Relaxed structures from a DFT study of W on Se's site beside a vacancy of Se across the layer in free-standing monolayer 2H-WSe2

They can include metastable forms and reference structures, such as a clean host or a free molecule. Learned potentials proposed many of the starting structures, and made any amorphous part.

A slab (Se70W37, charge +1, net moment 1 μB), relaxed in HSE06:
107
Lattice="19.7233 0 0 -9.8616 17.0809 0 0 0 19" pbc="T T F"
Se 3.327 1.827 7.762
Se 16.397 1.827 7.763
Se 6.592 1.88 7.818
Se 9.862 1.882 7.817
Se 13.131 1.88 7.818
Se 4.931 4.742 7.827
Se 11.502 4.75 7.815
Se 14.793 4.742 7.828
Se 8.222 4.75 7.815
Se 6.575 7.607 7.838
Se 9.862 7.616 7.831
Se 13.149 7.607 7.838
Se -1.641 16.105 7.838
Se 1.641 16.104 7.838
Se -1.614 4.675 7.857
Se 1.614 4.676 7.857
Se 0 7.545 7.887
Se -3.283 7.559 7.864
Se 3.284 7.559 7.864
Se -4.938 10.441 7.863
Se -1.644 10.403 7.872
Se 1.644 10.403 7.872
Se 4.938 10.441 7.863
Se 8.223 10.474 7.854
Se 11.5 10.474 7.854
Se -6.599 13.326 7.873
Se -3.291 13.265 7.862
Se 0 13.252 7.859
Se 3.291 13.265 7.862
Se 6.599 13.326 7.874
Se 9.861 13.353 7.884
Se -4.93 16.113 7.86
Se 4.93 16.113 7.861
Se -8.274 16.27 7.92
Se 8.274 16.27 7.92
W 3.314 0.027 9.529
W 16.409 0.026 9.53
W 1.756 2.759 9.496
W 4.951 2.834 9.473
W 8.228 2.845 9.477
W 11.496 2.845 9.477
W 14.773 2.834 9.473
W 17.968 2.758 9.497
W 0 5.635 9.544
W 3.289 5.645 9.512
W 16.435 5.645 9.512
W 6.583 5.694 9.485
W 9.862 5.703 9.48
W 13.14 5.694 9.485
W -1.645 8.5 9.536
W 1.645 8.5 9.536
W 4.933 8.53 9.515
W 14.791 8.53 9.515
W 8.221 8.556 9.501
W 11.502 8.556 9.501
W -6.582 11.408 9.523
W -3.288 11.369 9.526
W 0 11.357 9.529
W 3.288 11.369 9.527
W 6.582 11.408 9.523
W 9.862 11.423 9.523
W -4.928 14.229 9.527
W -1.641 14.216 9.515
W 1.641 14.216 9.516
W 4.928 14.229 9.528
W -8.225 14.304 9.545
W 8.225 14.304 9.545
W -3.273 17.073 9.499
W 0 17.069 9.492
W 3.273 17.073 9.499
W -0.001 0.202 9.669
Se 6.598 1.9 11.145
Se 9.862 1.897 11.143
Se 13.126 1.9 11.145
W 0.001 2.274 11.107
Se 4.963 4.726 11.148
Se 8.229 4.744 11.141
Se 11.495 4.744 11.141
Se 14.761 4.726 11.148
Se 3.351 1.897 11.194
Se 16.374 1.897 11.194
Se -1.639 4.655 11.215
Se 1.639 4.655 11.215
Se -3.301 7.549 11.181
Se 3.302 7.549 11.181
Se 0 7.552 11.199
Se 6.588 7.585 11.161
Se 9.862 7.594 11.154
Se 13.136 7.585 11.161
Se -4.941 10.431 11.18
Se -1.648 10.411 11.19
Se 1.647 10.41 11.19
Se 4.942 10.431 11.18
Se 8.224 10.45 11.176
Se 11.5 10.45 11.176
Se -6.583 13.308 11.192
Se -3.281 13.271 11.185
Se 0 13.267 11.181
Se 3.281 13.271 11.185
Se 6.583 13.308 11.192
Se 9.862 13.326 11.193
Se -4.9 16.129 11.18
Se -1.633 16.126 11.165
Se 1.633 16.126 11.165
Se 4.899 16.129 11.18
Se -8.217 16.218 11.237
Se 8.217 16.218 11.238

A slab (Se70W37), relaxed in HSE06:
107
Lattice="19.7233 0 0 -9.8616 17.0809 0 0 0 19" pbc="T T F"
Se -1.621 4.858 7.75
Se -8.104 16.093 7.747
Se 14.787 4.752 7.847
Se -3.285 7.634 7.832
Se 13.135 7.593 7.831
Se -4.912 10.448 7.829
Se 11.499 10.426 7.831
Se -6.535 13.265 7.832
Se 9.866 13.278 7.847
Se 6.51 1.892 7.898
Se 9.852 1.902 7.889
Se 13.187 1.916 7.895
Se 16.531 1.926 7.913
Se 4.84 4.693 7.914
Se 8.166 4.724 7.88
Se 11.481 4.735 7.86
Se 3.25 7.538 7.899
Se 0.012 7.613 7.875
Se 6.53 7.557 7.88
Se 9.827 7.572 7.851
Se 4.93 10.428 7.889
Se 8.197 10.424 7.86
Se -1.614 10.464 7.853
Se 1.668 10.45 7.885
Se -3.249 13.296 7.853
Se 0.042 13.308 7.881
Se 3.332 13.311 7.902
Se 6.611 13.311 7.896
Se -4.903 16.131 7.874
Se -1.62 16.146 7.885
Se 1.689 16.157 7.902
Se 4.994 16.169 7.923
Se 8.292 16.206 7.915
Se 3.1 1.852 7.961
Se 1.51 4.601 7.963
W 8.184 2.836 9.546
W 11.51 2.854 9.54
W 14.834 2.893 9.541
W -1.608 3.074 9.525
W -3.296 5.741 9.486
W 6.521 5.663 9.547
W 9.833 5.683 9.522
W 13.135 5.706 9.503
W 4.904 8.517 9.547
W 8.194 8.522 9.522
W 11.489 8.532 9.495
W -4.94 8.558 9.49
W -1.644 8.572 9.514
W 1.64 8.55 9.549
W -6.563 11.37 9.49
W -3.272 11.395 9.507
W 0.019 11.406 9.535
W 6.584 11.39 9.54
W 9.865 11.37 9.502
W -8.18 14.203 9.486
W -4.902 14.218 9.514
W -1.617 14.241 9.535
W 8.28 14.25 9.54
W -9.637 17.001 9.523
W -3.279 17.072 9.549
W 9.882 0.01 9.551
W 13.197 0.027 9.569
W 16.493 0.037 9.595
W 4.842 2.796 9.569
W 3.198 5.641 9.57
W -0.082 5.73 9.552
W 3.307 11.4 9.551
W 1.679 14.254 9.555
W 4.979 14.264 9.569
W -6.58 16.991 9.551
W 1.413 2.709 9.701
W -0.452 1.633 11.084
Se 6.534 1.885 11.213
Se 9.857 1.912 11.202
Se 13.181 1.943 11.207
Se 16.525 1.97 11.241
Se 4.864 4.706 11.212
Se 8.189 4.737 11.196
Se -1.698 4.85 11.233
Se 11.495 4.762 11.18
Se 14.786 4.803 11.168
Se -3.307 7.63 11.159
Se -0.022 7.636 11.204
Se 3.256 7.562 11.213
Se 6.553 7.57 11.196
Se 9.85 7.586 11.172
Se 13.139 7.606 11.155
Se -4.927 10.44 11.158
Se 4.941 10.428 11.203
Se 8.229 10.422 11.18
Se 11.512 10.424 11.155
Se -1.641 10.458 11.182
Se 1.654 10.455 11.206
Se -6.55 13.248 11.159
Se -3.267 13.276 11.182
Se 0.023 13.297 11.203
Se 3.322 13.299 11.216
Se 6.631 13.294 11.207
Se 9.909 13.253 11.167
Se -8.151 16.031 11.233
Se -4.9 16.089 11.204
Se -1.624 16.131 11.206
Se 1.673 16.155 11.216
Se 4.973 16.157 11.24
Se 8.327 16.18 11.239
Se 3.176 1.822 11.252
Se 1.521 4.682 11.253

A slab (Se70W37, charge -1, net moment 1 μB), relaxed in HSE06:
107
Lattice="19.7233 0 0 -9.8616 17.0809 0 0 0 19" pbc="T T F"
Se 3.262 1.927 7.629
Se -8.037 15.999 7.574
Se -4.864 16.113 7.732
Se 6.58 1.915 7.776
Se 9.878 1.908 7.827
Se -1.619 4.664 7.828
Se 1.625 4.713 7.816
Se 4.919 4.783 7.802
Se 8.223 4.764 7.819
Se 11.515 4.751 7.847
Se -3.277 7.572 7.841
Se 0 7.564 7.844
Se 3.279 7.59 7.834
Se 6.572 7.611 7.837
Se 9.864 7.605 7.845
Se -4.927 10.426 7.841
Se -1.636 10.426 7.837
Se 1.649 10.436 7.845
Se -6.58 13.257 7.815
Se -3.274 13.269 7.813
Se 0.018 13.281 7.834
Se 9.827 13.305 7.85
Se -1.615 16.129 7.802
Se 1.664 16.138 7.849
W 0.596 1.035 7.923
Se 13.17 1.905 7.868
Se 16.457 1.883 7.889
Se 14.803 4.737 7.863
Se 13.154 7.593 7.851
Se 11.502 10.446 7.851
Se 4.935 10.456 7.85
Se 8.214 10.457 7.853
Se 3.309 13.3 7.866
Se 6.605 13.347 7.893
Se 4.961 16.156 7.898
Se 8.392 16.36 8.099
W 3.33 0.03 9.323
W 6.576 0.004 9.43
W 1.628 2.771 9.402
W 4.895 2.85 9.41
W -4.932 14.251 9.443
W 9.858 0.007 9.485
W 13.143 0.008 9.533
W 18.117 2.736 9.521
W 8.208 2.855 9.463
W 11.505 2.853 9.508
W 14.801 2.856 9.542
W 0.005 5.641 9.487
W -3.264 5.676 9.5
W 3.27 5.679 9.484
W 6.569 5.697 9.478
W 9.859 5.7 9.497
W 13.152 5.699 9.513
W -4.917 8.535 9.507
W -1.64 8.528 9.499
W 1.643 8.53 9.5
W 4.921 8.541 9.5
W 8.216 8.549 9.505
W 11.507 8.547 9.509
W -6.564 11.394 9.5
W -3.282 11.384 9.491
W 0.002 11.385 9.499
W 3.286 11.389 9.512
W 6.574 11.405 9.517
W 9.86 11.406 9.512
W -1.64 14.238 9.475
W 1.643 14.239 9.509
W 11.483 14.235 9.462
W 4.934 14.257 9.549
W 16.394 0.032 9.625
W 8.259 14.263 9.571
W 19.343 0.55 10.002
Se -8.249 16.278 11.042
Se 3.234 1.862 11.053
Se 6.528 1.907 11.088
Se 9.835 1.906 11.144
Se 4.913 4.711 11.113
Se 8.202 4.739 11.14
Se 0.001 7.552 11.147
Se -6.578 13.333 11.128
Se -3.301 13.306 11.126
Se -1.67 16.146 11.123
Se -4.966 16.171 11.063
Se 13.139 1.914 11.189
Se 16.47 1.939 11.247
Se -1.603 4.661 11.153
Se 1.605 4.659 11.158
Se 11.498 4.753 11.166
Se 14.806 4.767 11.176
Se -3.269 7.574 11.166
Se 3.277 7.567 11.157
Se 6.565 7.584 11.153
Se 9.858 7.595 11.163
Se 13.154 7.6 11.169
Se -4.921 10.445 11.161
Se -1.643 10.433 11.156
Se 1.637 10.428 11.163
Se 4.929 10.435 11.167
Se 8.219 10.446 11.171
Se 11.513 10.451 11.165
Se -0.015 13.289 11.154
Se 3.275 13.282 11.18
Se 6.586 13.287 11.195
Se 9.907 13.305 11.181
Se 1.615 16.139 11.168
Se 4.871 16.134 11.237
Se 8.081 16.079 11.426

A slab (Se70W37, charge -1, net moment 1 μB), relaxed in HSE06:
107
Lattice="19.7233 0 0 -9.8616 17.0809 0 0 0 19" pbc="T T F"
Se -1.615 4.858 7.737
Se -8.106 16.099 7.737
Se 11.489 4.73 7.847
Se 14.797 4.737 7.837
Se -3.286 7.627 7.821
Se 9.832 7.574 7.837
Se 13.138 7.588 7.82
Se -4.919 10.445 7.818
Se 8.197 10.431 7.847
Se 11.497 10.43 7.82
Se -1.624 10.459 7.839
Se -6.543 13.268 7.821
Se -3.26 13.292 7.839
Se 9.858 13.293 7.837
Se 3.114 1.852 7.936
Se 6.516 1.89 7.878
Se 9.854 1.898 7.87
Se 13.191 1.904 7.878
Se 16.567 1.908 7.926
Se 1.518 4.617 7.936
Se 4.85 4.697 7.891
Se 8.173 4.725 7.862
Se 3.251 7.544 7.877
Se 0.009 7.614 7.858
Se 6.535 7.562 7.862
Se 1.657 10.445 7.865
Se 4.927 10.431 7.869
Se 0.026 13.3 7.862
Se 3.312 13.296 7.882
Se 6.601 13.318 7.878
Se -4.906 16.128 7.858
Se -1.631 16.14 7.866
Se 1.666 16.148 7.882
Se 4.934 16.133 7.854
Se 8.292 16.24 7.926
W 9.868 0.005 9.531
W 13.181 0.003 9.547
W 4.853 2.801 9.547
W 8.188 2.834 9.527
W 11.514 2.845 9.521
W 14.839 2.873 9.523
W -1.552 3.081 9.522
W 3.209 5.649 9.547
W -3.287 5.734 9.475
W -0.075 5.738 9.536
W 6.527 5.666 9.526
W 9.838 5.682 9.505
W 13.142 5.699 9.489
W 4.905 8.52 9.526
W 8.196 8.525 9.505
W 11.492 8.532 9.482
W -4.94 8.554 9.479
W -1.646 8.569 9.501
W 1.638 8.55 9.53
W -6.567 11.372 9.479
W -3.279 11.392 9.494
W 0.01 11.4 9.518
W 3.294 11.39 9.531
W 6.577 11.395 9.521
W 9.863 11.378 9.489
W -8.183 14.213 9.475
W -4.907 14.218 9.501
W -1.628 14.236 9.518
W 1.66 14.243 9.535
W 4.95 14.26 9.547
W 8.264 14.261 9.523
W -9.614 17.041 9.522
W -6.574 16.993 9.536
W -3.281 17.071 9.53
W 6.504 17.04 9.571
W 1.436 2.727 9.673
W -0.392 1.672 11.099
Se -3.307 7.624 11.146
Se 13.14 7.599 11.142
Se -4.931 10.438 11.146
Se 11.507 10.427 11.142
Se -6.556 13.252 11.146
Se 3.187 1.832 11.232
Se 6.538 1.886 11.192
Se 9.858 1.907 11.182
Se 13.185 1.926 11.185
Se 16.556 1.943 11.195
Se 1.537 4.69 11.232
Se 4.871 4.71 11.189
Se 8.193 4.737 11.176
Se -1.687 4.849 11.225
Se 11.501 4.754 11.161
Se 14.795 4.781 11.151
Se -0.02 7.638 11.19
Se 3.259 7.565 11.192
Se 6.555 7.573 11.176
Se 9.852 7.585 11.155
Se 1.645 10.45 11.188
Se 4.937 10.43 11.182
Se 8.224 10.429 11.161
Se -1.647 10.455 11.168
Se -3.275 13.274 11.168
Se 0.01 13.291 11.186
Se 3.303 13.285 11.194
Se 6.617 13.302 11.185
Se 9.894 13.269 11.151
Se -8.148 16.042 11.225
Se -4.9 16.091 11.19
Se -1.633 16.127 11.188
Se 1.652 16.145 11.194
Se 8.317 16.213 11.195
Se 4.909 16.119 11.263

A slab (Se70W37, charge -2), relaxed in HSE06:
107
Lattice="19.7233 0 0 -9.8616 17.0809 0 0 0 19" pbc="T T F"
Se -1.61 4.859 7.693
Se -8.102 16.104 7.693
Se 4.909 16.119 7.731
Se 6.524 1.89 7.836
Se 9.862 1.896 7.828
Se 13.207 1.888 7.84
Se 8.182 4.726 7.823
Se 11.501 4.721 7.812
Se 14.806 4.72 7.797
Se -3.285 7.621 7.783
Se 0.011 7.617 7.815
Se 3.255 7.551 7.836
Se 6.54 7.569 7.822
Se 9.837 7.577 7.798
Se 13.142 7.585 7.781
Se -4.92 10.444 7.778
Se 1.656 10.447 7.823
Se 4.929 10.439 7.828
Se 8.195 10.445 7.811
Se 11.496 10.435 7.781
Se -1.626 10.457 7.798
Se -6.547 13.272 7.782
Se -3.262 13.29 7.798
Se 0.021 13.297 7.817
Se 3.311 13.303 7.849
Se 6.595 13.34 7.839
Se 9.848 13.309 7.796
Se -4.903 16.129 7.815
Se -1.63 16.138 7.824
Se 1.671 16.144 7.849
Se 3.124 1.856 7.893
Se 16.599 1.878 7.912
Se 1.526 4.624 7.893
Se 4.859 4.703 7.85
Se 8.282 16.282 7.912
W -3.281 5.727 9.434
W 13.153 5.694 9.449
W 11.495 8.534 9.443
W -4.938 8.553 9.439
W -6.567 11.374 9.438
W 9.864 11.39 9.449
W -8.186 14.222 9.434
W 9.864 0.004 9.49
W 4.864 2.806 9.505
W 8.195 2.834 9.485
W 11.521 2.832 9.482
W 14.863 2.859 9.48
W -1.515 3.082 9.481
W -0.071 5.743 9.494
W 3.219 5.656 9.505
W 6.534 5.67 9.485
W 9.846 5.683 9.465
W 4.908 8.527 9.485
W 8.201 8.532 9.464
W -1.645 8.568 9.459
W 1.638 8.553 9.489
W -3.281 11.391 9.453
W 0.006 11.4 9.476
W 3.292 11.387 9.49
W 6.569 11.408 9.481
W -4.907 14.219 9.459
W -1.629 14.233 9.476
W 1.647 14.236 9.493
W 4.933 14.317 9.507
W 8.264 14.288 9.479
W -6.567 16.994 9.494
W 3.36 17.04 9.507
W 6.384 16.971 9.533
W -9.594 17.074 9.481
W -3.279 17.07 9.489
W 1.446 2.732 9.63
W -0.373 1.682 11.069
Se 9.865 1.903 11.142
Se 13.202 1.909 11.142
Se 16.585 1.909 11.128
Se 4.879 4.715 11.147
Se 8.2 4.738 11.133
Se 11.512 4.745 11.117
Se 14.804 4.763 11.11
Se -3.304 7.618 11.104
Se -0.018 7.64 11.149
Se 6.56 7.579 11.133
Se 9.856 7.588 11.113
Se 13.144 7.596 11.101
Se -4.932 10.437 11.105
Se 4.937 10.438 11.142
Se 8.222 10.443 11.116
Se 11.507 10.432 11.101
Se -1.649 10.453 11.126
Se 1.644 10.451 11.147
Se -6.56 13.257 11.103
Se -3.277 13.273 11.126
Se 0.004 13.287 11.147
Se 3.301 13.29 11.145
Se 6.611 13.325 11.141
Se 9.884 13.286 11.109
Se -4.898 16.092 11.149
Se -1.633 16.125 11.147
Se 1.655 16.141 11.145
Se 8.302 16.254 11.128
Se 3.197 1.835 11.189
Se 6.545 1.886 11.15
Se 1.545 4.698 11.189
Se -1.678 4.848 11.185
Se 3.263 7.571 11.15
Se -8.146 16.05 11.184
Se 4.876 16.1 11.307

A slab (Se70W37, charge +2), relaxed in rev-vdW-DF2:
107
Lattice="19.8263 0 0 -9.9132 17.1701 0 0 0 19" pbc="T T F"
Se 3.24 1.887 7.819
Se 6.591 1.908 7.804
Se 9.913 1.907 7.798
Se 13.236 1.908 7.804
Se 16.587 1.887 7.82
Se -1.602 4.723 7.82
Se 1.602 4.724 7.819
Se 4.94 4.76 7.803
Se 8.257 4.766 7.786
Se 11.57 4.766 7.786
Se 14.887 4.76 7.804
Se -3.296 7.615 7.804
Se 0 7.617 7.827
Se 3.296 7.616 7.803
Se 6.604 7.629 7.786
Se 9.913 7.631 7.78
Se 13.222 7.629 7.786
Se -4.956 10.493 7.797
Se -1.652 10.487 7.807
Se 1.652 10.488 7.807
Se 4.956 10.493 7.797
Se 8.26 10.498 7.786
Se 11.566 10.498 7.786
Se -6.618 13.37 7.804
Se -3.309 13.358 7.807
Se 0 13.355 7.809
Se 3.309 13.358 7.807
Se 6.618 13.37 7.804
Se 9.913 13.374 7.803
Se -4.969 16.223 7.827
Se -1.657 16.218 7.807
Se 1.657 16.219 7.807
Se 4.969 16.223 7.827
Se -8.275 16.282 7.819
Se 8.276 16.282 7.819
W 3.284 0.012 9.515
W 6.607 0.008 9.494
W 9.913 0.003 9.486
W 13.22 0.008 9.494
W 16.543 0.012 9.515
W 4.934 2.856 9.488
W 8.256 2.865 9.476
W 11.571 2.865 9.477
W 14.892 2.856 9.489
W -3.288 5.707 9.488
W 0 5.7 9.515
W 3.288 5.707 9.488
W 6.607 5.722 9.471
W 9.913 5.725 9.466
W 13.219 5.722 9.472
W -1.658 8.579 9.493
W 1.658 8.579 9.493
W 4.957 8.579 9.476
W 8.262 8.584 9.465
W 11.564 8.584 9.466
W 14.87 8.579 9.476
W -3.307 11.445 9.485
W 0 11.442 9.489
W 3.307 11.445 9.485
W 6.614 11.45 9.476
W 9.913 11.449 9.471
W 13.213 11.45 9.476
W -8.267 14.33 9.488
W -4.964 14.306 9.493
W -1.656 14.311 9.49
W 1.656 14.311 9.49
W 4.965 14.306 9.494
W 8.267 14.33 9.488
W 0 0.033 9.561
W -1.623 2.845 9.562
W 1.623 2.845 9.561
W 0.001 1.907 11.143
Se 9.913 7.631 11.149
Se 3.294 1.91 11.22
Se 6.607 1.918 11.169
Se 9.913 1.916 11.16
Se 13.219 1.918 11.17
Se 16.532 1.91 11.22
Se -1.649 4.759 11.22
Se 1.65 4.76 11.22
Se 4.963 4.773 11.16
Se 8.264 4.775 11.153
Se 11.563 4.775 11.154
Se 14.864 4.773 11.161
Se -3.312 7.625 11.169
Se 0 7.64 11.177
Se 3.313 7.625 11.169
Se 6.615 7.631 11.153
Se 13.212 7.631 11.154
Se -4.964 10.489 11.16
Se -1.657 10.493 11.172
Se 1.657 10.493 11.172
Se 4.964 10.489 11.159
Se 8.265 10.488 11.153
Se 11.562 10.488 11.153
Se 9.913 13.348 11.16
Se -6.619 13.351 11.169
Se -3.306 13.351 11.172
Se 0 13.354 11.17
Se 3.307 13.35 11.172
Se 6.619 13.351 11.169
Se -8.268 16.224 11.22
Se -4.949 16.212 11.177
Se -1.65 16.22 11.172
Se 1.65 16.22 11.172
Se 4.95 16.212 11.177
Se 8.268 16.224 11.22

A slab (Se70W37, charge +1, net moment 1 μB), relaxed in rev-vdW-DF2:
107
Lattice="19.8263 0 0 -9.9132 17.1701 0 0 0 19" pbc="T T F"
Se 6.563 1.903 7.841
Se 9.906 1.908 7.834
Se 13.242 1.916 7.835
Se 16.6 1.916 7.839
Se -1.613 4.818 7.751
Se 8.228 4.755 7.823
Se 11.551 4.76 7.81
Se 14.872 4.768 7.807
Se -3.301 7.647 7.799
Se 0.009 7.635 7.838
Se 3.278 7.593 7.841
Se 6.58 7.61 7.823
Se 9.891 7.619 7.804
Se 13.209 7.63 7.792
Se -4.949 10.498 7.797
Se -1.637 10.503 7.816
Se 1.665 10.497 7.835
Se 4.954 10.486 7.833
Se 8.246 10.485 7.81
Se 11.559 10.487 7.792
Se -6.593 13.35 7.799
Se -3.287 13.362 7.816
Se 0.022 13.367 7.835
Se 3.33 13.37 7.845
Se 6.629 13.373 7.835
Se 9.913 13.358 7.807
Se -8.198 16.226 7.751
Se -4.948 16.222 7.838
Se -1.642 16.224 7.836
Se 1.678 16.231 7.845
Se 8.308 16.281 7.841
Se 3.163 1.882 7.89
Se 1.559 4.657 7.891
Se 4.897 4.735 7.852
Se 4.997 16.24 7.866
W 6.612 -0.002 9.52
W 9.924 0.006 9.518
W 13.245 0.02 9.53
W 16.574 0.031 9.544
W 4.897 2.829 9.531
W 8.238 2.855 9.512
W 11.571 2.866 9.506
W 14.901 2.878 9.507
W -1.639 2.989 9.513
W -3.302 5.739 9.475
W -0.041 5.727 9.529
W 3.246 5.687 9.531
W 6.578 5.705 9.51
W 9.896 5.716 9.492
W 13.209 5.728 9.481
W -1.658 8.596 9.498
W 1.652 8.588 9.52
W 4.94 8.568 9.511
W 8.246 8.574 9.492
W 11.554 8.579 9.475
W 14.862 8.589 9.476
W -3.3 11.449 9.491
W 6.615 11.45 9.506
W 9.913 11.438 9.481
W 13.217 11.439 9.476
W 0.009 11.453 9.511
W 3.315 11.453 9.518
W -8.246 14.303 9.475
W -4.949 14.298 9.498
W -1.642 14.312 9.511
W 1.673 14.32 9.522
W 4.988 14.322 9.53
W 8.292 14.329 9.508
W -9.794 17.12 9.513
W -6.625 17.133 9.529
W 1.492 2.766 9.663
W -0.267 1.754 11.124
Se 3.241 1.868 11.249
Se 6.586 1.903 11.202
Se 9.91 1.919 11.19
Se 13.239 1.937 11.196
Se 16.582 1.949 11.233
Se 1.585 4.733 11.249
Se 4.922 4.749 11.197
Se -1.683 4.817 11.222
Se 8.245 4.767 11.185
Se 11.559 4.781 11.173
Se 14.864 4.799 11.165
Se -3.322 7.645 11.166
Se 3.289 7.613 11.202
Se 6.599 7.619 11.184
Se 9.906 7.627 11.166
Se 13.208 7.637 11.158
Se -0.014 7.657 11.196
Se -4.961 10.49 11.162
Se -1.656 10.501 11.182
Se 1.658 10.502 11.198
Se 4.965 10.485 11.19
Se 8.267 10.482 11.173
Se 11.565 10.482 11.158
Se -6.606 13.333 11.166
Se -3.299 13.347 11.183
Se 9.936 13.336 11.165
Se 0.011 13.36 11.194
Se 3.325 13.362 11.203
Se 6.645 13.359 11.196
Se -8.234 16.166 11.222
Se -4.941 16.191 11.196
Se -1.641 16.216 11.198
Se 1.669 16.23 11.203
Se 4.987 16.234 11.211
Se 8.327 16.25 11.233

A slab (Se70W37), relaxed in rev-vdW-DF2:
107
Lattice="19.8263 0 0 -9.9132 17.1701 0 0 0 19" pbc="T T F"
Se -1.629 4.88 7.729
Se -8.157 16.182 7.732
Se 11.541 4.758 7.84
Se 14.866 4.776 7.829
Se 9.879 7.611 7.831
Se 13.204 7.631 7.812
Se -3.304 7.671 7.815
Se -4.941 10.502 7.813
Se -1.627 10.517 7.837
Se 8.239 10.477 7.84
Se 11.559 10.48 7.812
Se -6.575 13.336 7.815
Se 9.917 13.347 7.829
Se -3.271 13.365 7.837
Se 3.114 1.862 7.944
Se 6.544 1.898 7.875
Se 9.902 1.91 7.868
Se 13.253 1.923 7.872
Se 16.623 1.935 7.894
Se 1.516 4.629 7.943
Se 4.864 4.716 7.893
Se 8.208 4.747 7.858
Se 3.264 7.581 7.875
Se 6.563 7.596 7.858
Se 0.01 7.652 7.857
Se 1.673 10.505 7.866
Se 4.953 10.482 7.868
Se 0.038 13.377 7.863
Se 3.346 13.379 7.881
Se 6.64 13.376 7.872
Se -4.935 16.215 7.858
Se -1.632 16.228 7.866
Se 1.695 16.24 7.882
Se 5.02 16.252 7.904
Se 8.334 16.287 7.893
W 8.225 2.848 9.545
W 11.57 2.867 9.538
W 14.908 2.901 9.539
W -1.624 3.09 9.528
W 6.554 5.692 9.544
W 9.883 5.71 9.52
W 13.203 5.734 9.503
W -3.31 5.767 9.488
W -1.655 8.615 9.517
W 1.648 8.596 9.549
W 4.927 8.561 9.544
W 8.235 8.565 9.52
W 11.549 8.575 9.496
W 14.859 8.6 9.493
W 6.615 11.447 9.538
W 9.915 11.428 9.503
W 13.224 11.43 9.493
W -3.292 11.454 9.51
W 0.016 11.464 9.537
W -8.227 14.282 9.489
W -4.933 14.292 9.518
W -1.63 14.314 9.537
W 8.313 14.32 9.54
W -9.708 17.079 9.529
W -3.298 17.161 9.549
W 9.932 0.008 9.55
W 13.263 0.027 9.567
W 16.583 0.032 9.594
W 4.869 2.805 9.566
W 3.211 5.676 9.565
W -0.084 5.759 9.553
W 3.321 11.459 9.55
W 1.685 14.328 9.555
W 5.002 14.334 9.567
W -6.622 17.08 9.554
W 1.416 2.727 9.707
W -0.432 1.661 11.1
Se 6.568 1.894 11.233
Se 9.907 1.921 11.22
Se 13.249 1.951 11.227
Se 4.886 4.729 11.226
Se 8.229 4.761 11.214
Se 11.554 4.785 11.198
Se 14.863 4.822 11.187
Se 3.272 7.603 11.232
Se 6.585 7.608 11.214
Se 9.9 7.623 11.19
Se 13.206 7.642 11.177
Se -3.326 7.667 11.183
Se -0.022 7.676 11.226
Se -4.955 10.494 11.181
Se -1.652 10.512 11.205
Se 1.66 10.509 11.226
Se 4.964 10.481 11.22
Se 8.269 10.475 11.198
Se 11.569 10.476 11.177
Se -6.589 13.318 11.183
Se -3.288 13.346 11.205
Se 9.954 13.321 11.187
Se 0.02 13.367 11.223
Se 3.337 13.367 11.235
Se 6.66 13.358 11.227
Se -4.93 16.175 11.226
Se -1.634 16.216 11.226
Se 1.68 16.238 11.235
Se 3.194 1.834 11.271
Se 16.606 1.976 11.259
Se 1.534 4.713 11.27
Se -1.706 4.871 11.26
Se -8.202 16.119 11.26
Se 4.999 16.24 11.256
Se 8.361 16.25 11.261

A slab (Se70W37, charge -1, net moment 1 μB), relaxed in rev-vdW-DF2:
107
Lattice="19.8263 0 0 -9.9132 17.1701 0 0 0 19" pbc="T T F"
Se -1.623 4.873 7.721
Se -8.156 16.19 7.721
Se 9.907 1.908 7.848
Se 8.217 4.75 7.84
Se 11.552 4.756 7.826
Se 14.879 4.765 7.819
Se 6.57 7.603 7.839
Se 9.887 7.616 7.816
Se 13.21 7.63 7.801
Se -3.3 7.666 7.803
Se 0.01 7.65 7.841
Se -4.942 10.501 7.801
Se -1.63 10.513 7.821
Se 1.667 10.502 7.845
Se 4.954 10.487 7.848
Se 8.243 10.488 7.826
Se 11.561 10.487 7.801
Se -6.576 13.341 7.802
Se -3.276 13.363 7.821
Se 0.029 13.371 7.843
Se 9.913 13.365 7.819
Se -4.934 16.215 7.841
Se -1.636 16.224 7.845
Se 4.976 16.228 7.837
Se 3.129 1.864 7.918
Se 6.553 1.897 7.853
Se 13.259 1.914 7.854
Se 16.648 1.92 7.9
Se 1.526 4.638 7.919
Se 4.874 4.722 7.871
Se 3.267 7.587 7.853
Se 3.336 13.372 7.862
Se 6.635 13.388 7.853
Se 1.683 16.234 7.862
Se 8.334 16.321 7.9
W 9.923 0.005 9.53
W 13.261 0.006 9.546
W 4.883 2.812 9.544
W 8.231 2.848 9.524
W 11.576 2.859 9.519
W 14.913 2.884 9.521
W -1.584 3.085 9.528
W 3.224 5.684 9.544
W 6.562 5.696 9.523
W 9.89 5.713 9.502
W 13.212 5.731 9.489
W -3.297 5.765 9.477
W -0.077 5.761 9.539
W -4.962 8.599 9.481
W -1.654 8.613 9.503
W 1.649 8.597 9.53
W 4.93 8.566 9.523
W 8.241 8.571 9.502
W 11.554 8.579 9.482
W -6.6 11.435 9.481
W 9.917 11.439 9.488
W -3.293 11.453 9.496
W 0.013 11.461 9.519
W 3.314 11.453 9.529
W 6.612 11.458 9.518
W -8.221 14.294 9.477
W -4.933 14.293 9.503
W -1.633 14.312 9.519
W 1.673 14.32 9.534
W 4.984 14.343 9.545
W 8.302 14.336 9.521
W -9.685 17.118 9.527
W -6.613 17.085 9.539
W -3.295 17.161 9.53
W 6.562 17.144 9.572
W 1.439 2.737 9.682
W -0.378 1.689 11.116
Se 6.576 1.896 11.212
Se 9.911 1.918 11.199
Se 13.253 1.937 11.206
Se 16.625 1.954 11.22
Se 4.897 4.735 11.204
Se 8.236 4.763 11.192
Se 11.562 4.78 11.178
Se 14.873 4.805 11.169
Se 3.278 7.608 11.212
Se 6.59 7.613 11.192
Se 9.904 7.626 11.172
Se 13.211 7.64 11.162
Se -3.321 7.663 11.17
Se -0.017 7.676 11.21
Se -4.955 10.494 11.167
Se -1.652 10.51 11.189
Se 1.657 10.507 11.208
Se 4.964 10.486 11.198
Se 8.268 10.485 11.178
Se 11.569 10.483 11.162
Se -6.589 13.324 11.17
Se -3.289 13.345 11.189
Se 9.945 13.34 11.169
Se 0.015 13.363 11.205
Se 3.327 13.361 11.211
Se 6.652 13.371 11.206
Se -8.197 16.132 11.25
Se -4.926 16.179 11.21
Se -1.637 16.213 11.208
Se 1.669 16.232 11.211
Se 8.352 16.284 11.22
Se 3.208 1.846 11.251
Se 1.55 4.716 11.25
Se -1.694 4.867 11.25
Se 4.95 16.212 11.279
